Relaxed structures from a DFT study of the reaction NH2* + aniline → NHPh* + NH3 (surface group's replacement) on AlN(10-10), with one NH2 on each top Al and one H on each top N

They can include metastable forms, forms that only their symmetry keeps from distorting, and reference structures, such as a clean host or a free molecule. Many lattices were held, and may come from another functional. Learned potentials proposed many of the starting structures, and made any amorphous part.

A slab (48 Al, 6 C, 43 H and 61 N atoms), relaxed in r2SCAN+rVV10 with the first 72 atoms held:
158
Lattice="10.556 0 0 -4.6852 8.7729 0 0 0 32.5" pbc="T T F"
H 1.182 0.505 6
H 3.92 1.971 6
H 6.657 3.428 6
H -1.161 4.895 6
H 1.577 6.352 6
H 4.315 7.818 6
H 2.739 0.37 6.476
H 5.476 1.83 6.475
H 8.215 3.294 6.476
H 0.396 4.754 6.476
H 3.135 6.218 6.476
H 5.872 7.679 6.476
N 1.778 0.233 6.77
N 4.515 1.695 6.77
N 7.253 3.156 6.77
N -0.566 4.62 6.77
N 2.173 6.081 6.771
N 4.91 7.544 6.77
H 8.093 1.277 7.665
H 0.274 2.738 7.665
H 3.012 4.201 7.665
H 5.75 5.662 7.665
H -2.068 7.125 7.665
H 0.67 8.586 7.665
Al 1.391 0.721 8.49
Al 4.128 2.183 8.49
Al 6.866 3.645 8.49
Al -0.952 5.107 8.49
Al 1.786 6.569 8.49
Al 4.524 8.031 8.49
N 8.298 0.921 8.608
N 0.48 2.384 8.607
N 3.218 3.846 8.607
N 5.956 5.308 8.607
N -1.863 6.77 8.607
N 0.875 8.232 8.607
N 3.023 0.95 9.423
N 5.761 2.412 9.423
N -2.057 3.875 9.423
N 0.681 5.337 9.423
N 3.418 6.799 9.423
N -4.4 8.261 9.423
Al 6.633 0.752 9.457
Al 9.371 2.214 9.457
Al 1.553 3.676 9.457
Al 4.29 5.138 9.457
Al 7.028 6.6 9.457
Al -0.79 8.062 9.457
Al 0.003 0.001 11.213
N 6.924 0.212 11.232
Al 2.741 1.463 11.213
N -0.894 1.674 11.232
Al 5.479 2.925 11.213
N 1.844 3.136 11.232
Al -2.339 4.387 11.213
N 4.581 4.598 11.232
Al 0.398 5.849 11.213
N -3.237 6.06 11.232
Al 3.136 7.311 11.213
N -0.499 7.522 11.232
Al 5.278 0.001 12.131
N 1.648 0.214 12.116
Al 8.016 1.463 12.131
N 4.386 1.676 12.116
Al 0.198 2.925 12.131
N 7.124 3.138 12.116
Al 2.936 4.387 12.131
N -0.694 4.6 12.116
Al 5.673 5.849 12.131
N 2.043 6.062 12.116
Al -2.145 7.311 12.131
N 4.781 7.524 12.116
Al 1.37 0.733 13.906
N 8.295 0.944 13.918
Al 4.108 2.196 13.905
N 0.475 2.405 13.921
Al 6.845 3.656 13.906
N 3.213 3.867 13.919
Al -0.973 5.116 13.904
N 5.951 5.33 13.919
Al 1.766 6.58 13.903
N -1.868 6.79 13.918
Al 4.505 8.044 13.904
N 0.871 8.254 13.919
Al 6.648 0.735 14.815
N 3.018 0.944 14.805
Al -1.17 2.192 14.824
N 5.752 2.407 14.807
Al 1.569 3.652 14.824
N -2.065 3.866 14.804
Al 4.306 5.117 14.82
N 0.675 5.327 14.797
Al -3.513 6.578 14.821
N 3.414 6.793 14.796
Al -0.778 8.042 14.814
N -4.405 8.254 14.805
Al -0.003 0.023 16.581
N 6.927 0.223 16.602
Al 2.728 1.479 16.582
N -0.893 1.674 16.614
Al 5.466 2.947 16.585
N 1.848 3.13 16.615
Al 8.2 4.404 16.58
N 4.58 4.597 16.608
Al 0.379 5.869 16.567
N 7.317 6.06 16.61
Al 3.129 7.341 16.566
N -0.508 7.523 16.601
N 1.665 0.192 17.435
N 4.401 1.647 17.433
N 7.131 3.111 17.437
N -0.685 4.578 17.414
N 2.056 6.048 17.396
N 4.794 7.505 17.417
Al 8.031 1.445 17.545
Al 0.208 2.906 17.549
Al 2.938 4.376 17.539
Al 5.68 5.83 17.542
Al -2.14 7.288 17.541
Al 0.61 8.736 17.513
H 1.863 6.394 18.342
H 1.443 0.568 18.371
H 4.234 1.914 18.409
H 6.957 3.518 18.37
H -0.843 4.954 18.359
H 4.561 7.836 18.363
N 8.325 0.877 19.261
N 0.485 2.37 19.281
N 3.072 4.034 19.309
N 5.954 5.264 19.258
N -1.862 6.711 19.255
N 0.82 8.247 19.267
H 9.279 0.913 19.606
H 5.198 4.68 19.611
H -2.485 5.985 19.595
H 0.348 7.414 19.605
H 1.272 2.88 19.679
H 1.738 8.314 19.694
H 3.262 3.151 19.769
H -0.291 2.501 19.922
H 7.723 1.123 20.037
H 3.072 4.764 20.009
H 6.166 5.93 19.991
H -1.676 7.339 20.026
H 4.312 0.63 20.255
H 6.064 2.344 20.516
N 3.677 1.292 20.735
H 2.802 0.874 21.024
C 5.578 2.581 21.459
C 4.296 2.073 21.707
H 7.19 3.801 22.156
C 6.198 3.415 22.376
C 3.646 2.444 22.889
H 2.647 2.064 23.09
C 5.553 3.772 23.557
C 4.272 3.286 23.799
H 6.037 4.427 24.273
H 3.752 3.56 24.711

A slab (48 Al, 6 C, 43 H and 61 N atoms), relaxed in r2SCAN+rVV10 with the first 72 atoms held:
158
Lattice="10.556 0 0 -4.6852 8.7729 0 0 0 32.5" pbc="T T F"
H 1.182 0.505 6
H 3.92 1.971 6
H 6.657 3.428 6
H -1.161 4.895 6
H 1.577 6.352 6
H 4.315 7.818 6
H 2.739 0.37 6.476
H 5.476 1.83 6.475
H 8.215 3.294 6.476
H 0.396 4.754 6.476
H 3.135 6.218 6.476
H 5.872 7.679 6.476
N 1.778 0.233 6.77
N 4.515 1.695 6.77
N 7.253 3.156 6.77
N -0.566 4.62 6.77
N 2.173 6.081 6.771
N 4.91 7.544 6.77
H 8.093 1.277 7.665
H 0.274 2.738 7.665
H 3.012 4.201 7.665
H 5.75 5.662 7.665
H -2.068 7.125 7.665
H 0.67 8.586 7.665
Al 1.391 0.721 8.49
Al 4.128 2.183 8.49
Al 6.866 3.645 8.49
Al -0.952 5.107 8.49
Al 1.786 6.569 8.49
Al 4.524 8.031 8.49
N 8.298 0.921 8.608
N 0.48 2.384 8.607
N 3.218 3.846 8.607
N 5.956 5.308 8.607
N -1.863 6.77 8.607
N 0.875 8.232 8.607
N 3.023 0.95 9.423
N 5.761 2.412 9.423
N -2.057 3.875 9.423
N 0.681 5.337 9.423
N 3.418 6.799 9.423
N -4.4 8.261 9.423
Al 6.633 0.752 9.457
Al 9.371 2.214 9.457
Al 1.553 3.676 9.457
Al 4.29 5.138 9.457
Al 7.028 6.6 9.457
Al -0.79 8.062 9.457
Al 0.003 0.001 11.213
N 6.924 0.212 11.232
Al 2.741 1.463 11.213
N -0.894 1.674 11.232
Al 5.479 2.925 11.213
N 1.844 3.136 11.232
Al -2.339 4.387 11.213
N 4.581 4.598 11.232
Al 0.398 5.849 11.213
N -3.237 6.06 11.232
Al 3.136 7.311 11.213
N -0.499 7.522 11.232
Al 5.278 0.001 12.131
N 1.648 0.214 12.116
Al 8.016 1.463 12.131
N 4.386 1.676 12.116
Al 0.198 2.925 12.131
N 7.124 3.138 12.116
Al 2.936 4.387 12.131
N -0.694 4.6 12.116
Al 5.673 5.849 12.131
N 2.043 6.062 12.116
Al -2.145 7.311 12.131
N 4.781 7.524 12.116
Al 1.373 0.728 13.901
N 8.28 0.939 13.93
Al 4.111 2.192 13.905
N 0.476 2.402 13.915
Al 6.848 3.658 13.893
N 3.212 3.868 13.918
Al -0.973 5.121 13.901
N 5.951 5.331 13.912
Al 1.762 6.586 13.901
N -1.857 6.797 13.932
Al 4.498 8.048 13.902
N 0.867 8.255 13.933
N 3.021 0.932 14.796
Al 9.383 2.19 14.812
N 5.765 2.409 14.781
Al 1.565 3.651 14.816
N -2.064 3.865 14.788
Al 4.302 5.129 14.808
N 0.673 5.333 14.794
Al -3.513 6.58 14.812
N 3.404 6.805 14.804
N -4.407 8.251 14.791
Al 6.631 0.726 14.862
Al -0.762 8.042 14.861
Al 5.498 2.971 16.536
Al -0.006 0.018 16.561
Al 2.732 1.461 16.563
N 9.663 1.667 16.597
N 1.845 3.106 16.596
Al -2.346 4.407 16.558
N 4.594 4.605 16.582
Al 0.378 5.871 16.563
N 7.307 6.053 16.596
Al 3.094 7.361 16.574
N 6.86 0.226 16.688
N -0.493 7.534 16.694
N 1.657 0.168 17.424
N 4.408 1.736 17.357
N 7.147 3.124 17.426
N -0.673 4.562 17.382
N 2.069 5.999 17.357
N 4.78 7.508 17.407
Al 8.034 1.45 17.534
Al 0.209 2.9 17.531
Al 2.959 4.335 17.487
Al 5.667 5.834 17.519
Al -2.155 7.252 17.56
Al 5.163 0.013 17.79
H 1.435 0.573 18.348
H 4.183 2.081 18.292
H 6.958 3.542 18.35
H -0.89 4.955 18.313
H 1.906 6.186 18.34
H 4.615 7.863 18.357
N 8.473 0.924 19.249
N 5.901 5.271 19.247
N -1.967 6.479 19.21
N 0.53 2.381 19.262
N 3.026 4.086 19.293
H 2.626 7.92 19.349
N 1.605 7.992 19.4
N 3.981 0.239 19.471
H 9.464 1.02 19.456
H -2.622 5.755 19.485
H 1.358 2.862 19.615
H 5.168 4.656 19.587
H -1.613 8.584 19.596
H 6.026 1.972 19.718
H 1.167 7.139 19.744
H 3.356 3.288 19.824
H -0.195 2.566 19.947
H 3.131 4.887 19.903
H 6.093 5.94 19.984
H -1.456 6.8 20.017
H 7.981 1.259 20.07
H 1.448 8.665 20.153
C 4.202 1.091 20.51
C 5.348 1.929 20.567
H 2.384 0.612 21.574
C 3.296 1.206 21.599
C 5.588 2.774 21.649
H 6.472 3.406 21.631
C 3.542 2.055 22.659
C 4.697 2.845 22.709
H 2.818 2.11 23.467
H 4.881 3.505 23.548

A slab (48 Al, 6 C, 43 H and 61 N atoms), relaxed in r2SCAN+rVV10 with the first 72 atoms held:
158
Lattice="10.556 0 0 -4.6852 8.7729 0 0 0 32.5" pbc="T T F"
H 1.182 0.505 6
H 3.919 1.971 6
H 6.657 3.428 6
H -1.161 4.895 6
H 1.577 6.352 6
H 4.315 7.818 6
H 2.739 0.37 6.476
H 5.476 1.83 6.475
H 8.215 3.294 6.476
H 0.396 4.754 6.476
H 3.135 6.218 6.476
H 5.872 7.679 6.476
N 1.778 0.233 6.77
N 4.515 1.695 6.77
N 7.253 3.156 6.771
N -0.566 4.62 6.77
N 2.173 6.081 6.771
N 4.91 7.544 6.77
H 8.093 1.277 7.665
H 0.274 2.738 7.665
H 3.012 4.201 7.665
H 5.75 5.662 7.665
H -2.068 7.125 7.665
H 0.67 8.586 7.665
Al 1.391 0.721 8.49
Al 4.128 2.183 8.49
Al 6.866 3.645 8.49
Al -0.952 5.107 8.49
Al 1.786 6.569 8.49
Al 4.524 8.031 8.49
N 8.298 0.921 8.607
N 0.48 2.384 8.607
N 3.218 3.846 8.607
N 5.956 5.308 8.607
N -1.863 6.77 8.607
N 0.875 8.232 8.607
N 3.023 0.95 9.423
N 5.761 2.412 9.423
N -2.057 3.875 9.423
N 0.681 5.337 9.423
N 3.418 6.799 9.423
N -4.4 8.261 9.423
Al 6.633 0.752 9.457
Al 9.371 2.214 9.457
Al 1.553 3.676 9.457
Al 4.29 5.138 9.457
Al 7.028 6.6 9.457
Al -0.79 8.062 9.457
Al 0.003 0.001 11.213
N 6.924 0.212 11.232
Al 2.741 1.463 11.213
N -0.894 1.674 11.232
Al 5.479 2.925 11.213
N 1.843 3.136 11.232
Al -2.339 4.387 11.213
N 4.581 4.598 11.232
Al 0.398 5.849 11.213
N -3.237 6.06 11.232
Al 3.136 7.311 11.213
N -0.499 7.522 11.232
Al 5.278 0.001 12.131
N 1.648 0.213 12.116
Al 8.016 1.463 12.131
N 4.386 1.676 12.116
Al 0.198 2.925 12.131
N 7.124 3.138 12.116
Al 2.936 4.387 12.131
N -0.694 4.6 12.116
Al 5.673 5.849 12.131
N 2.043 6.062 12.116
Al -2.145 7.311 12.131
N 4.781 7.524 12.116
Al 1.37 0.732 13.903
N 8.294 0.944 13.919
Al 4.108 2.194 13.906
N 0.478 2.407 13.918
Al 6.845 3.656 13.905
N 3.215 3.868 13.92
Al -0.974 5.118 13.905
N 5.952 5.33 13.919
Al 1.763 6.58 13.904
N -1.864 6.793 13.919
Al 4.502 8.042 13.903
N 0.871 8.255 13.919
Al 6.648 0.733 14.82
N 3.016 0.942 14.802
Al -1.168 2.195 14.818
N 5.754 2.407 14.806
Al 1.569 3.656 14.821
N -2.066 3.868 14.806
Al 4.307 5.117 14.821
N 0.671 5.328 14.804
Al -3.509 6.58 14.818
N 3.409 6.79 14.798
Al -0.773 8.043 14.821
N -4.406 8.252 14.797
Al 10.542 0.024 16.568
N 6.926 0.22 16.607
Al 2.724 1.482 16.576
N -0.885 1.684 16.602
Al 5.463 2.942 16.583
N 1.852 3.143 16.609
Al 8.201 4.405 16.583
N 4.591 4.603 16.613
Al 0.381 5.87 16.579
N -3.227 6.065 16.609
Al 3.115 7.334 16.569
N -0.492 7.529 16.612
N 1.65 0.189 17.419
N 4.388 1.652 17.428
N 7.13 3.111 17.439
N -0.69 4.576 17.433
N 2.048 6.041 17.419
N 4.781 7.505 17.405
Al 8.043 1.441 17.54
Al 0.221 2.908 17.544
Al 2.952 4.377 17.539
Al 5.688 5.85 17.525
Al -2.126 7.305 17.539
Al 0.612 8.763 17.547
H 4.561 7.877 18.343
H 1.431 0.561 18.356
H 4.18 2.023 18.367
H 6.948 3.437 18.396
H -0.89 4.906 18.386
H 1.846 6.402 18.363
N 8.462 0.892 19.227
N 0.619 2.4 19.249
N 3.341 3.892 19.262
N 6.046 5.432 19.284
N -1.771 6.828 19.275
N 1.001 8.27 19.264
H 9.431 1.031 19.503
H 7.021 5.623 19.52
H 1.575 2.527 19.564
H 4.263 4.186 19.569
H -0.796 6.882 19.557
H 1.953 8.423 19.584
H 7.909 1.144 20.037
H 0.007 2.577 20.038
H 2.698 4.112 20.013
H 5.488 5.908 19.989
H -2.318 7.218 20.035
H 0.376 8.462 20.037
H 6.029 3.821 20.537
H 5.373 2.338 21.072
N 6.03 3.083 21.243
H -2.336 4.575 21.195
C 8.338 3.623 21.706
C 7.248 2.739 21.786
H -0.17 3.987 22.196
C -0.996 3.283 22.267
H 6.594 0.826 22.533
C 7.43 1.517 22.453
C -0.816 2.062 22.914
C 8.661 1.187 23.002
H 0.142 1.802 23.348
H 8.776 0.234 23.508

A slab (48 Al, 6 C, 43 H and 61 N atoms), relaxed in r2SCAN+rVV10 with the first 72 atoms held:
158
Lattice="10.556 0 0 -4.6852 8.7729 0 0 0 32.5" pbc="T T F"
H 1.182 0.505 6
H 3.919 1.971 6
H 6.657 3.428 6
H -1.161 4.895 6
H 1.577 6.352 6
H 4.315 7.818 6
H 2.739 0.37 6.476
H 5.476 1.83 6.475
H 8.215 3.294 6.476
H 0.396 4.754 6.476
H 3.135 6.218 6.476
H 5.872 7.679 6.476
N 1.778 0.233 6.77
N 4.515 1.695 6.77
N 7.253 3.156 6.771
N -0.566 4.62 6.77
N 2.173 6.081 6.771
N 4.91 7.544 6.77
H 8.093 1.277 7.665
H 0.274 2.738 7.665
H 3.012 4.201 7.665
H 5.75 5.662 7.665
H -2.068 7.125 7.665
H 0.67 8.586 7.665
Al 1.391 0.721 8.49
Al 4.128 2.183 8.49
Al 6.866 3.645 8.49
Al -0.952 5.107 8.49
Al 1.786 6.569 8.49
Al 4.524 8.031 8.49
N 8.298 0.921 8.607
N 0.48 2.384 8.607
N 3.218 3.846 8.607
N 5.956 5.308 8.607
N -1.863 6.77 8.607
N 0.875 8.232 8.607
N 3.023 0.95 9.423
N 5.761 2.412 9.423
N -2.057 3.875 9.423
N 0.681 5.337 9.423
N 3.418 6.799 9.423
N -4.4 8.261 9.423
Al 6.633 0.752 9.457
Al 9.371 2.214 9.457
Al 1.553 3.676 9.457
Al 4.29 5.138 9.457
Al 7.028 6.6 9.457
Al -0.79 8.062 9.457
Al 0.003 0.001 11.213
N 6.924 0.212 11.232
Al 2.741 1.463 11.213
N -0.894 1.674 11.232
Al 5.479 2.925 11.213
N 1.843 3.136 11.232
Al -2.339 4.387 11.213
N 4.581 4.598 11.232
Al 0.398 5.849 11.213
N -3.237 6.06 11.232
Al 3.136 7.311 11.213
N -0.499 7.522 11.232
Al 5.278 0.001 12.131
N 1.648 0.213 12.116
Al 8.016 1.463 12.131
N 4.386 1.676 12.116
Al 0.198 2.925 12.131
N 7.124 3.138 12.116
Al 2.936 4.387 12.131
N -0.694 4.6 12.116
Al 5.673 5.849 12.131
N 2.043 6.062 12.116
Al -2.145 7.311 12.131
N 4.781 7.524 12.116
Al 1.37 0.733 13.906
N 8.295 0.945 13.919
Al 4.107 2.195 13.906
N 0.477 2.406 13.918
Al 6.844 3.656 13.906
N 3.215 3.869 13.92
Al -0.976 5.118 13.904
N 5.953 5.33 13.919
Al 1.763 6.58 13.903
N -1.867 6.793 13.919
Al 4.503 8.044 13.903
N 0.871 8.255 13.919
Al 6.648 0.735 14.818
N 3.016 0.945 14.807
Al -1.168 2.195 14.819
N 5.751 2.407 14.809
Al 1.569 3.655 14.819
N 8.488 3.867 14.807
Al 4.308 5.118 14.819
N 0.669 5.327 14.797
Al -3.512 6.58 14.821
N 3.412 6.791 14.795
Al -0.775 8.044 14.82
N -4.407 8.253 14.803
Al -0.012 0.022 16.576
N 6.931 0.225 16.602
Al 2.727 1.481 16.585
N -0.881 1.683 16.605
Al 5.461 2.942 16.588
N 1.853 3.142 16.61
Al 8.198 4.408 16.583
N 4.59 4.604 16.612
Al 0.374 5.874 16.567
N -3.234 6.066 16.614
Al 3.116 7.339 16.564
N -0.5 7.532 16.606
N 1.65 0.19 17.431
N 4.392 1.649 17.445
N 7.129 3.114 17.439
N -0.69 4.579 17.426
N 2.039 6.051 17.393
N 4.779 7.504 17.42
Al 8.044 1.445 17.535
Al 0.22 2.914 17.541
Al 2.942 4.397 17.521
Al 5.686 5.843 17.54
Al -2.126 7.301 17.545
Al 0.619 8.749 17.547
H 1.827 6.415 18.336
H 1.44 0.557 18.371
H 4.2 1.99 18.395
H 6.944 3.421 18.401
H -0.893 4.931 18.371
H 4.554 7.873 18.356
N 8.428 0.933 19.246
N 1.028 8.187 19.234
N 0.618 2.422 19.26
N 3.279 4.006 19.275
N 6.018 5.398 19.304
N -1.76 6.794 19.268
H 9.389 1.067 19.548
H 1.983 8.377 19.53
H 1.567 2.633 19.562
H 4.221 4.262 19.563
H 7 5.521 19.555
H -0.793 6.91 19.561
H 7.82 1.274 19.986
H -0.001 2.661 20.025
H 2.645 4.373 19.978
H 5.486 5.917 19.998
H -2.33 7.141 20.031
H 0.435 8.433 20.019
H 5.938 3.499 20.712
H 3.803 2.326 20.794
N 6.407 2.725 21.172
C 4.271 1.606 21.461
H 2.48 0.472 21.728
H 7.214 3.026 21.698
C 5.632 1.738 21.769
C 3.534 0.552 21.984
C 6.222 0.798 22.624
C -0.56 8.384 22.823
H 7.279 0.884 22.865
C 0.788 8.523 23.141
H -1.139 7.561 23.228
H 1.268 7.802 23.796

A slab (48 Al, 6 C, 43 H and 61 N atoms), relaxed in r2SCAN+rVV10 with the first 72 atoms held:
158
Lattice="10.556 0 0 -4.6852 8.7729 0 0 0 32.5" pbc="T T F"
H 1.182 0.505 6
H 3.919 1.971 6
H 6.657 3.428 6
H -1.161 4.895 6
H 1.577 6.352 6
H 4.315 7.818 6
H 2.739 0.37 6.476
H 5.476 1.83 6.475
H 8.215 3.294 6.476
H 0.396 4.754 6.476
H 3.135 6.218 6.476
H 5.872 7.679 6.476
N 1.778 0.233 6.77
N 4.515 1.695 6.77
N 7.253 3.156 6.771
N -0.566 4.62 6.77
N 2.173 6.081 6.771
N 4.91 7.544 6.77
H 8.093 1.277 7.665
H 0.274 2.738 7.665
H 3.012 4.201 7.665
H 5.75 5.662 7.665
H -2.068 7.125 7.665
H 0.67 8.586 7.665
Al 1.391 0.721 8.49
Al 4.128 2.183 8.49
Al 6.866 3.645 8.49
Al -0.952 5.107 8.49
Al 1.786 6.569 8.49
Al 4.524 8.031 8.49
N 8.298 0.921 8.607
N 0.48 2.384 8.607
N 3.218 3.846 8.607
N 5.956 5.308 8.607
N -1.863 6.77 8.607
N 0.875 8.232 8.607
N 3.023 0.95 9.423
N 5.761 2.412 9.423
N -2.057 3.875 9.423
N 0.681 5.337 9.423
N 3.418 6.799 9.423
N -4.4 8.261 9.423
Al 6.633 0.752 9.457
Al 9.371 2.214 9.457
Al 1.553 3.676 9.457
Al 4.29 5.138 9.457
Al 7.028 6.6 9.457
Al -0.79 8.062 9.457
Al 0.003 0.001 11.213
N 6.924 0.212 11.232
Al 2.741 1.463 11.213
N -0.894 1.674 11.232
Al 5.479 2.925 11.213
N 1.843 3.136 11.232
Al -2.339 4.387 11.213
N 4.581 4.598 11.232
Al 0.398 5.849 11.213
N -3.237 6.06 11.232
Al 3.136 7.311 11.213
N -0.499 7.522 11.232
Al 5.278 0.001 12.131
N 1.648 0.213 12.116
Al 8.016 1.463 12.131
N 4.386 1.676 12.116
Al 0.198 2.925 12.131
N 7.124 3.138 12.116
Al 2.936 4.387 12.131
N -0.694 4.6 12.116
Al 5.673 5.849 12.131
N 2.043 6.062 12.116
Al -2.145 7.311 12.131
N 4.781 7.524 12.116
Al 1.369 0.732 13.905
N 8.295 0.945 13.92
Al 4.107 2.194 13.904
N 0.476 2.406 13.918
Al 6.844 3.656 13.905
N 3.214 3.87 13.919
Al -0.975 5.119 13.903
N 5.953 5.331 13.919
Al 1.764 6.581 13.905
N -1.867 6.793 13.921
Al 4.502 8.043 13.903
N 0.872 8.255 13.921
Al 6.65 0.734 14.822
N 3.015 0.943 14.802
Al -1.168 2.194 14.821
N 5.752 2.404 14.802
Al 1.568 3.656 14.817
N -2.065 3.868 14.803
Al 4.308 5.12 14.82
N 0.67 5.329 14.8
Al -3.512 6.581 14.822
N 3.411 6.793 14.8
Al -0.773 8.044 14.82
N -4.408 8.253 14.804
Al 10.539 0.02 16.579
N 6.932 0.225 16.613
Al 2.722 1.485 16.576
N -0.887 1.682 16.611
Al 5.46 2.943 16.577
N 1.849 3.144 16.604
Al 8.197 4.408 16.576
N 4.592 4.604 16.607
Al 0.378 5.87 16.572
N -3.229 6.069 16.615
Al 3.12 7.336 16.573
N -0.493 7.531 16.612
N 1.649 0.193 17.426
N 4.388 1.649 17.428
N 7.126 3.115 17.424
N -0.693 4.578 17.428
N 2.043 6.042 17.402
N 4.785 7.497 17.428
Al 8.039 1.456 17.548
Al 0.222 2.912 17.543
Al 2.95 4.386 17.527
Al 5.691 5.832 17.547
Al -2.126 7.309 17.539
Al 0.614 8.76 17.543
H 1.855 6.402 18.348
H 1.441 0.558 18.366
H 4.167 2.024 18.363
H 6.919 3.495 18.359
H -0.895 4.909 18.378
H 4.571 7.86 18.368
N 3.332 3.933 19.235
N 1.064 8.299 19.248
N 8.449 0.963 19.26
N 0.61 2.42 19.259
N 6.095 5.323 19.269
N -1.773 6.855 19.277
H 9.425 1.088 19.516
H 1.57 2.533 19.57
H 4.29 3.999 19.552
H 7.035 5.584 19.562
H -0.808 6.821 19.584
H 2.029 8.386 19.551
H 0.014 2.66 20.042
H 2.734 4.069 20.039
H 5.458 5.582 20.016
H -2.325 7.211 20.048
H 7.896 1.211 20.072
H 0.467 8.225 20.057
H 5.733 1.586 20.21
H 6.232 3.16 20.576
N 5.81 2.305 20.926
H 3.693 0.687 21.013
C 3.607 1.57 21.641
C 4.649 2.507 21.662
H 1.645 1.055 22.321
C 2.445 1.789 22.367
C 4.496 3.657 22.447
H 5.303 4.385 22.484
C 2.291 2.941 23.134
C 3.329 3.868 23.167
H 1.381 3.109 23.7
H 3.23 4.768 23.767

A slab (48 Al, 6 C, 43 H and 61 N atoms), relaxed in r2SCAN+rVV10 with the first 72 atoms held:
158
Lattice="10.556 0 0 -4.6852 8.7729 0 0 0 32.5" pbc="T T F"
H 1.182 0.505 6
H 3.92 1.971 6
H 6.657 3.428 6
H -1.161 4.895 6
H 1.577 6.352 6
H 4.315 7.818 6
H 2.739 0.37 6.476
H 5.476 1.83 6.475
H 8.215 3.294 6.476
H 0.396 4.754 6.476
H 3.135 6.218 6.476
H 5.872 7.679 6.476
N 1.778 0.233 6.77
N 4.515 1.695 6.77
N 7.253 3.156 6.77
N -0.566 4.62 6.77
N 2.173 6.081 6.771
N 4.91 7.544 6.77
H 8.093 1.277 7.665
H 0.274 2.738 7.665
H 3.012 4.201 7.665
H 5.75 5.662 7.665
H -2.068 7.125 7.665
H 0.67 8.586 7.665
Al 1.391 0.721 8.49
Al 4.128 2.183 8.49
Al 6.866 3.645 8.49
Al -0.952 5.107 8.49
Al 1.786 6.569 8.49
Al 4.524 8.031 8.49
N 8.298 0.921 8.608
N 0.48 2.384 8.607
N 3.218 3.846 8.607
N 5.956 5.308 8.607
N -1.863 6.77 8.607
N 0.875 8.232 8.607
N 3.023 0.95 9.423
N 5.761 2.412 9.423
N -2.057 3.875 9.423
N 0.681 5.337 9.423
N 3.418 6.799 9.423
N -4.4 8.261 9.423
Al 6.633 0.752 9.457
Al 9.371 2.214 9.457
Al 1.553 3.676 9.457
Al 4.29 5.138 9.457
Al 7.028 6.6 9.457
Al -0.79 8.062 9.457
Al 0.003 0.001 11.213
N 6.924 0.212 11.232
Al 2.741 1.463 11.213
N -0.894 1.674 11.232
Al 5.479 2.925 11.213
N 1.844 3.136 11.232
Al -2.339 4.387 11.213
N 4.581 4.598 11.232
Al 0.398 5.849 11.213
N -3.237 6.06 11.232
Al 3.136 7.311 11.213
N -0.499 7.522 11.232
Al 5.278 0.001 12.131
N 1.648 0.214 12.116
Al 8.016 1.463 12.131
N 4.386 1.676 12.116
Al 0.198 2.925 12.131
N 7.124 3.138 12.116
Al 2.936 4.387 12.131
N -0.694 4.6 12.116
Al 5.673 5.849 12.131
N 2.043 6.062 12.116
Al -2.145 7.311 12.131
N 4.781 7.524 12.116
Al 1.37 0.732 13.904
N 8.294 0.944 13.919
Al 4.108 2.194 13.906
N 0.477 2.407 13.918
Al 6.845 3.656 13.906
N 3.215 3.868 13.92
Al -0.974 5.118 13.906
N 5.952 5.33 13.919
Al 1.762 6.58 13.904
N -1.865 6.792 13.919
Al 4.502 8.042 13.903
N 0.871 8.255 13.919
Al 6.648 0.733 14.82
N 3.016 0.942 14.802
Al -1.168 2.195 14.818
N 5.754 2.407 14.807
Al 1.569 3.656 14.821
N -2.066 3.868 14.807
Al 4.307 5.117 14.821
N 0.671 5.328 14.805
Al -3.51 6.579 14.819
N 3.409 6.789 14.798
Al -0.773 8.042 14.822
N -4.406 8.252 14.797
Al 10.542 0.023 16.568
N 6.925 0.22 16.607
Al 2.724 1.481 16.577
N -0.885 1.683 16.602
Al 5.463 2.942 16.584
N 1.852 3.142 16.609
Al 8.201 4.405 16.583
N 4.591 4.602 16.613
Al 0.38 5.869 16.579
N -3.228 6.065 16.609
Al 3.114 7.334 16.569
N -0.493 7.529 16.613
N 1.649 0.188 17.42
N 4.387 1.651 17.428
N 7.13 3.11 17.44
N -0.69 4.575 17.433
N 2.047 6.04 17.419
N 4.781 7.504 17.405
Al 8.043 1.439 17.539
Al 0.22 2.908 17.544
Al 2.95 4.377 17.538
Al 5.687 5.85 17.526
Al -2.127 7.303 17.54
Al 0.612 8.763 17.548
H 4.559 7.877 18.342
H 1.431 0.56 18.356
H 4.179 2.023 18.367
H 6.948 3.435 18.397
H -0.891 4.905 18.386
H 1.846 6.401 18.362
N 8.466 0.883 19.223
N 0.618 2.399 19.249
N 3.337 3.892 19.262
N 6.04 5.431 19.286
N -1.772 6.824 19.275
N 1 8.268 19.265
H 9.435 1.027 19.498
H 7.015 5.616 19.523
H 1.573 2.526 19.565
H 4.256 4.194 19.57
H -0.798 6.878 19.558
H 1.952 8.418 19.586
H 7.913 1.129 20.035
H 0.005 2.574 20.037
H 2.69 4.111 20.011
H 5.484 5.914 19.988
H -2.32 7.212 20.035
H 0.375 8.458 20.037
H 5.996 3.8 20.529
H 5.332 2.314 21.046
N 5.991 3.055 21.228
H -2.372 4.538 21.182
C 8.301 3.583 21.688
C 7.209 2.702 21.766
C -1.034 3.239 22.248
H -0.208 3.942 22.182
C 7.387 1.477 22.427
H 6.55 0.787 22.505
C -0.857 2.015 22.889
C 8.618 1.142 22.976
H 0.101 1.752 23.324
H 8.732 0.187 23.478
